Relaxed surfaces of LaBa6O7 (I4/mmm)

Miller indices refer to the conventional cell with roughly a = 3.9 Å, c = 38.9 Å. A slab's termination, or an adsorbate's site, needn't be the most stable one. Unless it was free, the lattice is the bulk crystal's, which may come from another functional.

A (001) slab (6 Ba, 1 La and 7 O atoms), relaxed in r2SCAN with the first 8 atoms held:
14
Lattice="3.867 0 0 0 3.867 0 0 0 32.4204" pbc="T T F"
Ba 0 0 6.616
O 1.933 1.933 7.078
O 0 0 9.29
La 1.933 1.933 9.38
O 1.933 1.933 11.756
Ba 0 0 12.123
O 0 0 14.821
Ba 1.933 1.933 14.951
O 1.933 1.933 17.56
Ba 0 0 17.723
O 0 0 20.537
Ba 1.933 1.933 20.504
O 1.933 1.933 23.06
Ba 0 0 23.285

A (001) slab (6 Ba, 1 La and 7 O atoms), relaxed in r2SCAN with the first 7 atoms held:
14
Lattice="3.867 0 0 0 3.867 0 0 0 32.4204" pbc="T T F"
Ba 0 0 6.673
O 1.933 1.933 6.859
O 0 0 9.398
Ba 1.933 1.933 9.444
Ba 0 0 12.244
O 1.933 1.933 12.31
Ba 1.933 1.933 14.969
O 0 0 15.097
Ba 0 0 17.778
O 1.933 1.933 18.109
La 1.933 1.933 20.499
O 0 0 20.596
O 1.933 1.933 22.796
Ba 0 0 23.265

A (001) slab with H added as an adsorbate (24 Ba, 1 H, 4 La and 28 O atoms), relaxed in r2SCAN with the first 28 atoms held:
57
Lattice="7.7339 0 0 0 7.7339 0 0 0 32.4204" pbc="T T F"
Ba 0 0 6.673
Ba 3.867 0 6.673
Ba 0 3.867 6.673
Ba 3.867 3.867 6.673
O 1.933 1.933 6.859
O 5.8 1.933 6.859
O 1.933 5.8 6.859
O 5.8 5.8 6.859
O 0 0 9.398
O 3.867 0 9.398
Ba 1.933 1.933 9.444
Ba 5.8 1.933 9.444
O 0 3.867 9.398
O 3.867 3.867 9.398
Ba 1.933 5.8 9.444
Ba 5.8 5.8 9.444
Ba 0 0 12.244
Ba 3.867 0 12.244
Ba 0 3.867 12.244
Ba 3.867 3.867 12.244
O 1.933 1.933 12.31
O 5.8 1.933 12.31
O 1.933 5.8 12.31
O 5.8 5.8 12.31
Ba 1.933 1.933 14.969
Ba 5.8 1.933 14.969
Ba 1.933 5.8 14.969
Ba 5.8 5.8 14.969
O 0 0.001 15.083
O 3.867 0.005 15.094
O 0 3.866 15.083
O 3.867 3.862 15.094
Ba 0.001 0.008 17.767
Ba 3.869 0.004 17.784
Ba 0.001 3.859 17.767
Ba 3.869 3.863 17.784
O 1.933 1.933 18.141
O 5.804 1.933 18.139
O 1.939 5.8 18.079
O 5.798 5.8 18.085
La 1.927 1.933 20.537
La 5.811 1.933 20.539
La 1.892 5.8 20.478
La 5.843 5.8 20.482
O 3.875 0.087 20.601
O 3.875 3.78 20.601
O 7.731 3.875 20.58
O 7.731 7.726 20.58
O 2.033 5.8 22.728
O 5.712 5.8 22.739
O 1.962 1.933 22.851
O 5.774 1.933 22.854
Ba 3.869 3.876 23.237
Ba 3.869 7.725 23.237
Ba 0.003 3.937 23.357
Ba 0.003 7.663 23.357
H 0.028 5.8 25.155

A (001) slab with H added as an adsorbate (24 Ba, 1 H, 4 La and 28 O atoms), relaxed in r2SCAN with the first 28 atoms held:
57
Lattice="7.7339 0 0 0 7.7339 0 0 0 32.4204" pbc="T T F"
Ba 0 0 6.673
Ba 3.867 0 6.673
Ba 0 3.867 6.673
Ba 3.867 3.867 6.673
O 1.933 1.933 6.859
O 5.8 1.933 6.859
O 1.933 5.8 6.859
O 5.8 5.8 6.859
O 0 0 9.398
O 3.867 0 9.398
Ba 1.933 1.933 9.444
Ba 5.8 1.933 9.444
O 0 3.867 9.398
O 3.867 3.867 9.398
Ba 1.933 5.8 9.444
Ba 5.8 5.8 9.444
Ba 0 0 12.244
Ba 3.867 0 12.244
Ba 0 3.867 12.244
Ba 3.867 3.867 12.244
O 1.933 1.933 12.31
O 5.8 1.933 12.31
O 1.933 5.8 12.31
O 5.8 5.8 12.31
Ba 1.933 1.933 14.969
Ba 5.8 1.933 14.969
Ba 1.933 5.8 14.969
Ba 5.8 5.8 14.969
O 0.006 0.006 15.1
O 3.862 0.002 15.103
O 0.002 3.862 15.103
O 3.864 3.864 15.096
Ba 0.003 0.003 17.787
Ba 3.859 0.007 17.782
Ba 0.007 3.859 17.782
Ba 3.85 3.85 17.773
O 5.805 5.805 18.017
O 1.935 1.935 18.15
O 5.795 1.931 18.156
O 1.931 5.795 18.156
La 5.749 5.749 20.418
La 5.807 1.939 20.535
La 1.939 5.807 20.535
O 0.106 0.106 20.585
La 1.917 1.917 20.563
O 3.85 3.85 20.594
O 7.7 3.798 20.61
O 3.798 7.7 20.61
O 5.964 5.964 22.591
O 1.912 1.912 22.877
O 5.783 1.894 22.852
O 1.894 5.783 22.852
Ba 0.05 0.05 23.277
Ba 3.787 3.787 23.326
Ba 7.548 3.985 23.34
Ba 3.985 7.548 23.34
H 5.151 5.151 25.102

A (001) slab with CH3 added as an adsorbate (24 Ba, 1 C, 3 H, 4 La and 28 O atoms), relaxed in r2SCAN with the first 28 atoms held:
60
Lattice="7.7339 0 0 0 7.7339 0 0 0 32.4204" pbc="T T F"
Ba 0 0 6.673
Ba 3.867 0 6.673
Ba 0 3.867 6.673
Ba 3.867 3.867 6.673
O 1.933 1.933 6.859
O 5.8 1.933 6.859
O 1.933 5.8 6.859
O 5.8 5.8 6.859
O 0 0 9.398
O 3.867 0 9.398
Ba 1.933 1.933 9.444
Ba 5.8 1.933 9.444
O 0 3.867 9.398
O 3.867 3.867 9.398
Ba 1.933 5.8 9.444
Ba 5.8 5.8 9.444
Ba 0 0 12.244
Ba 3.867 0 12.244
Ba 0 3.867 12.244
Ba 3.867 3.867 12.244
O 1.933 1.933 12.31
O 5.8 1.933 12.31
O 1.933 5.8 12.31
O 5.8 5.8 12.31
Ba 1.933 1.933 14.969
Ba 5.8 1.933 14.969
Ba 1.933 5.8 14.969
Ba 5.8 5.8 14.969
O 0 3.868 15.089
O 3.868 3.872 15.097
O 0 7.732 15.089
O 3.867 7.728 15.097
Ba 0.001 3.87 17.772
Ba 3.869 3.869 17.788
Ba 0.001 7.722 17.773
Ba 3.868 7.722 17.788
O 1.937 1.929 18.085
O 5.799 1.928 18.092
O 1.932 5.795 18.146
O 5.804 5.795 18.145
La 1.909 1.926 20.484
La 5.83 1.928 20.491
La 1.921 5.793 20.546
La 5.816 5.791 20.546
O 0 3.852 20.584
O 3.88 3.925 20.598
O 0.004 7.721 20.585
O 3.875 7.669 20.601
O 2.036 1.933 22.733
O 5.711 1.929 22.745
O 1.972 5.791 22.848
O 5.766 5.796 22.85
Ba 3.872 3.857 23.252
Ba 3.868 7.731 23.254
Ba 0.003 0.075 23.375
Ba 0.007 3.773 23.388
C 0.091 1.816 25.623
H 1.003 1.23 25.865
H 6.993 1.186 25.997
H 0.126 2.636 26.361
